Relaxed crystal structures

BaBiMgOsO6 (R3), relaxed in HSE06:
{"group": "R3", "cell": {"a": 5.662, "c": 14.254}, "sites": [["Ba", "3a", 0, 0, 0.008], ["Bi", "3a", 0, 0, 0.5436], ["Os", "3a", 0, 0, 0.2455], ["Mg", "3a", 0, 0, 0.7606], ["O", "9b", 0.1474, 0.3448, 0.32], ["O", "9b", 0.3219, 0.205, 0.1706]]}

KBiScOsO6 (R3), relaxed in HSE06:
{"group": "R3", "cell": {"a": 5.645, "c": 14.343}, "sites": [["K", "3a", 0, 0, 0.008], ["Bi", "3a", 0, 0, 0.545], ["Os", "3a", 0, 0, 0.2462], ["Sc", "3a", 0, 0, 0.7615], ["O", "9b", 0.1492, 0.3438, 0.3191], ["O", "9b", 0.3219, 0.1981, 0.1703]]}

BaBiPdNbO6 (R3), relaxed in HSE06:
{"group": "R3", "cell": {"a": 5.761, "c": 15.058}, "sites": [["Ba", "3a", 0, 0, 0.008], ["Bi", "3a", 0, 0, 0.547], ["Nb", "3a", 0, 0, 0.2376], ["Pd", "3a", 0, 0, 0.7533], ["O", "9b", 0.1303, 0.341, 0.3136], ["O", "9b", 0.3134, 0.2243, 0.1684]]}

KBiTiReO6 (R3m), relaxed in HSE06:
{"group": "R3m", "cell": {"a": 5.643, "c": 13.87}, "sites": [["K", "3a", 0, 0, 0], ["Bi", "3a", 0, 0, 0.4631], ["Ti", "3a", 0, 0, 0.241], ["Re", "3a", 0, 0, 0.76], ["O", "9b", 0.157, 0.843, 0.3527], ["O", "9b", 0.17, 0.83, 0.8425]]}

NaBiAlOsO6 (R3), relaxed in HSE06:
{"group": "R3", "cell": {"a": 5.403, "c": 13.107}, "sites": [["Na", "3a", 0, 0, 0.015], ["Bi", "3a", 0, 0, 0.531], ["Os", "3a", 0, 0, 0.2573], ["Al", "3a", 0, 0, 0.7618], ["O", "9b", 0.1168, 0.3501, 0.3344], ["O", "9b", 0.3362, 0.2299, 0.1726]]}

BiTiOsO6 (R3), relaxed in HSE06:
{"group": "R3", "cell": {"a": 5.471, "c": 13.412}, "sites": [["Bi", "3a", 0, 0, 0.535], ["Os", "3a", 0, 0, 0.2504], ["Ti", "3a", 0, 0, 0.7636], ["O", "9b", 0.1357, 0.3459, 0.3233], ["O", "9b", 0.3343, 0.2122, 0.1658]]}

BiTiOsO6 (P21), relaxed in HSE06:
{"group": "P2_1", "cell": {"a": 5.317, "b": 5.356, "c": 8.105, "beta": 89.74}, "sites": [["Bi", "2a", 0.2521, 0, 0.0211], ["Os", "2a", 0.7525, 0.0628, 0.2591], ["Ti", "2a", 0.7507, 0.0503, 0.7033], ["O", "2a", 0.8126, 0.0867, 0.0184], ["O", "2a", 0.699, 0.0477, 0.4907], ["O", "2a", -0.0298, 0.3506, 0.2705], ["O", "2a", -0.0458, 0.3515, 0.7449], ["O", "2a", 0.4715, 0.289, 0.2138], ["O", "2a", 0.4781, 0.2917, 0.7929]]}

KBiMgIrO6 (R3), relaxed in HSE06:
{"group": "R3", "cell": {"a": 5.566, "c": 14.205}, "sites": [["K", "3a", 0, 0, 0.008], ["Bi", "3a", 0, 0, 0.543], ["Ir", "3a", 0, 0, 0.2448], ["Mg", "3a", 0, 0, 0.758], ["O", "9b", 0.1407, 0.3387, 0.3194], ["O", "9b", 0.3195, 0.2111, 0.1709]]}

KBi2ScTiOs2O12 (R3), relaxed in HSE06:
{"group": "R3", "cell": {"a": 5.553, "c": 27.665}, "sites": [["K", "3a", 0, 0, 0.0005], ["Bi", "3a", 0, 0, 0.2631], ["Bi", "3a", 0, 0, 0.768], ["Os", "3a", 0, 0, 0.124], ["Os", "3a", 0, 0, 0.6166], ["Sc", "3a", 0, 0, 0.379], ["Ti", "3a", 0, 0, 0.875], ["O", "9b", -0.3172, -0.2136, 0.0825], ["O", "9b", -0.1358, -0.3485, 0.1603], ["O", "9b", -0.338, -0.2076, 0.5784], ["O", "9b", -0.1468, -0.3413, 0.6539]]}

KBiScOsO6 (P21), relaxed in HSE06:
{"group": "P2_1", "cell": {"a": 5.645, "b": 5.792, "c": 8.019, "beta": 90.15}, "sites": [["Bi", "2a", 0.246, 0, 0.03], ["K", "2a", 0.2482, 0.0863, 0.5048], ["Os", "2a", 0.7502, 0.0956, 0.2506], ["Sc", "2a", 0.7499, 0.0682, 0.7382], ["O", "2a", 0.7711, 0.1242, 0.0025], ["O", "2a", 0.7384, 0.0806, 0.4861], ["O", "2a", -0.0168, 0.34, 0.2462], ["O", "2a", -0.0117, 0.3718, 0.7656], ["O", "2a", 0.5062, 0.3292, 0.2292], ["O", "2a", 0.5002, 0.3609, 0.78]]}

K2Bi3Sc2TiOs3O18 (P3), relaxed in HSE06:
{"group": "P3", "cell": {"a": 5.583, "c": 13.99}, "sites": [["K", "1a", 0, 0, 0.001], ["K", "1b", "1/3", "2/3", 0.6604], ["Bi", "1b", "1/3", "2/3", 0.2017], ["Bi", "1a", 0, 0, 0.5195], ["Bi", "1c", "2/3", "1/3", 0.868], ["Sc", "1c", "2/3", "1/3", 0.0932], ["Sc", "1a", 0, 0, 0.7462], ["Ti", "1b", "1/3", "2/3", 0.4125], ["Os", "1a", 0, 0, 0.2466], ["Os", "1c", "2/3", "1/3", 0.5599], ["Os", "1b", "1/3", "2/3", 0.9036], ["O", "3d", 0.3163, 0.213, 0.1656], ["O", "3d", 0.137, 0.3492, 0.3185], ["O", "3d", 0.0044, 0.54, 0.4852], ["O", "3d", 0.8143, 0.6751, 0.6335], ["O", "3d", 0.6564, 0.8687, 0.8243], ["O", "3d", 0.4802, 0.0093, 0.9787]]}

KBiScRuO6 (R3), relaxed in HSE06:
{"group": "R3", "cell": {"a": 5.61, "c": 14.339}, "sites": [["K", "3a", 0, 0, 0.008], ["Bi", "3a", 0, 0, 0.545], ["Ru", "3a", 0, 0, 0.2458], ["Sc", "3a", 0, 0, 0.7607], ["O", "9b", 0.1483, 0.3424, 0.3194], ["O", "9b", 0.3205, 0.1996, 0.1706]]}

KBi2ScHfOs2O12 (R3), relaxed in HSE06:
{"group": "R3", "cell": {"a": 5.599, "c": 28.437}, "sites": [["K", "3a", 0, 0, 0.0006], ["Bi", "3a", 0, 0, 0.2681], ["Bi", "3a", 0, 0, 0.7656], ["Os", "3a", 0, 0, 0.1208], ["Os", "3a", 0, 0, 0.6188], ["Sc", "3a", 0, 0, 0.3792], ["Hf", "3a", 0, 0, 0.8732], ["O", "9b", -0.3163, -0.2178, 0.0809], ["O", "9b", -0.131, -0.3441, 0.1563], ["O", "9b", -0.3276, -0.2043, 0.581], ["O", "9b", -0.1458, -0.342, 0.6556]]}

KBi2ScTiOs2O12 (P1), relaxed in HSE06:
{"group": "P1", "cell": {"a": 5.518, "b": 5.6, "c": 7.967, "alpha": 90.48, "beta": 90.17, "gamma": 89.9}, "sites": [["Bi", "1a", 0.249, 0, 0.025], ["Bi", "1a", 0.7603, 0.5139, 0.9763], ["K", "1a", 0.2618, 0.0764, 0.5068], ["Os", "1a", 0.7637, 0.0837, 0.2599], ["Os", "1a", 0.2639, 0.5797, 0.7541], ["Sc", "1a", 0.764, 0.0651, 0.7373], ["Ti", "1a", 0.2606, 0.5559, 0.2842], ["O", "1a", 0.8108, 0.1175, 0.0121], ["O", "1a", 0.2233, 0.6038, 1.003], ["O", "1a", 0.742, 0.0649, 0.4907], ["O", "1a", 0.2894, 0.5774, 0.5102], ["O", "1a", 1.0143, 0.3422, 0.2693], ["O", "1a", 0.0617, 0.8589, 0.7637], ["O", "1a", 0.9826, 0.3785, 0.758], ["O", "1a", 0.0344, 0.8563, 0.2448], ["O", "1a", 0.5092, 0.3307, 0.233], ["O", "1a", 0.5352, 0.7928, 0.7948], ["O", "1a", 0.4906, 0.3217, 0.7962], ["O", "1a", 0.5172, 0.8435, 0.2203]]}

Na2Bi3Sc2TiOs3O18 (P3), relaxed in HSE06:
{"group": "P3", "cell": {"a": 5.528, "c": 13.753}, "sites": [["Na", "1a", 0, 0, 0.001], ["Na", "1b", "1/3", "2/3", 0.656], ["Bi", "1b", "1/3", "2/3", 0.1844], ["Bi", "1a", 0, 0, 0.5036], ["Bi", "1c", "2/3", "1/3", 0.8487], ["Sc", "1c", "2/3", "1/3", 0.0754], ["Sc", "1a", 0, 0, 0.7324], ["Ti", "1b", "1/3", "2/3", 0.4007], ["Os", "1a", 0, 0, 0.2347], ["Os", "1c", "2/3", "1/3", 0.5527], ["Os", "1b", "1/3", "2/3", 0.8931], ["O", "3d", 0.3137, 0.2238, 0.1503], ["O", "3d", 0.1248, 0.3476, 0.3078], ["O", "3d", 0.0054, 0.5648, 0.476], ["O", "3d", 0.7773, 0.6737, 0.6252], ["O", "3d", 0.652, 0.8952, 0.8104], ["O", "3d", 0.4388, 0.0076, 0.9671]]}

Rb2Bi3Sc2TiOs3O18 (P3), relaxed in HSE06:
{"group": "P3", "cell": {"a": 5.619, "c": 14.165}, "sites": [["Rb", "1a", 0, 0, 0.001], ["Rb", "1b", "1/3", "2/3", 0.6594], ["Bi", "1b", "1/3", "2/3", 0.2061], ["Bi", "1a", 0, 0, 0.5217], ["Bi", "1c", "2/3", "1/3", 0.872], ["Sc", "1c", "2/3", "1/3", 0.0967], ["Sc", "1a", 0, 0, 0.7478], ["Ti", "1b", "1/3", "2/3", 0.4135], ["Os", "1a", 0, 0, 0.247], ["Os", "1c", "2/3", "1/3", 0.5571], ["Os", "1b", "1/3", "2/3", 0.9025], ["O", "3d", 0.3181, 0.2001, 0.1678], ["O", "3d", 0.1484, 0.3501, 0.318], ["O", "3d", 0.003, 0.52, 0.4833], ["O", "3d", 0.8291, 0.6751, 0.6306], ["O", "3d", 0.6572, 0.8424, 0.8245], ["O", "3d", 0.4975, 0.0092, 0.9776]]}

BiNbReO6 (P21), relaxed in HSE06:
{"group": "P2_1", "cell": {"a": 5.478, "b": 5.493, "c": 8.096, "beta": 89.72}, "sites": [["Bi", "2a", 0.2498, 0, 0.0207], ["Re", "2a", 0.7502, 0.0683, 0.2541], ["Nb", "2a", 0.7529, 0.0579, 0.7139], ["O", "2a", 0.8166, 0.0974, 0.0087], ["O", "2a", 0.7017, 0.0573, 0.4952], ["O", "2a", -0.0238, 0.3518, 0.2689], ["O", "2a", -0.0443, 0.3563, 0.7463], ["O", "2a", 0.4749, 0.3025, 0.2068], ["O", "2a", 0.4871, 0.3019, 0.7995]]}

BiTiOsO6 (Pna21), relaxed in HSE06:
{"group": "Pna2_1", "cell": {"a": 10.9, "b": 5.336, "c": 7.471}, "sites": [["Bi", "4a", 0.4566, 0.069, 0.25], ["Ti", "4a", 0.3527, 0.5553, 0.5004], ["Os", "4a", 0.3633, 0.5496, 0.9947], ["O", "4a", 0.2861, 0.8711, 0.4433], ["O", "4a", 0.2797, 0.8623, 0.0499], ["O", "4a", 0.5274, 0.7343, 0.463], ["O", "4a", 0.5208, 0.7261, 0.0292], ["O", "4a", 0.6209, 0.342, 0.2478], ["O", "4a", 0.3578, 0.4488, 0.2454]]}
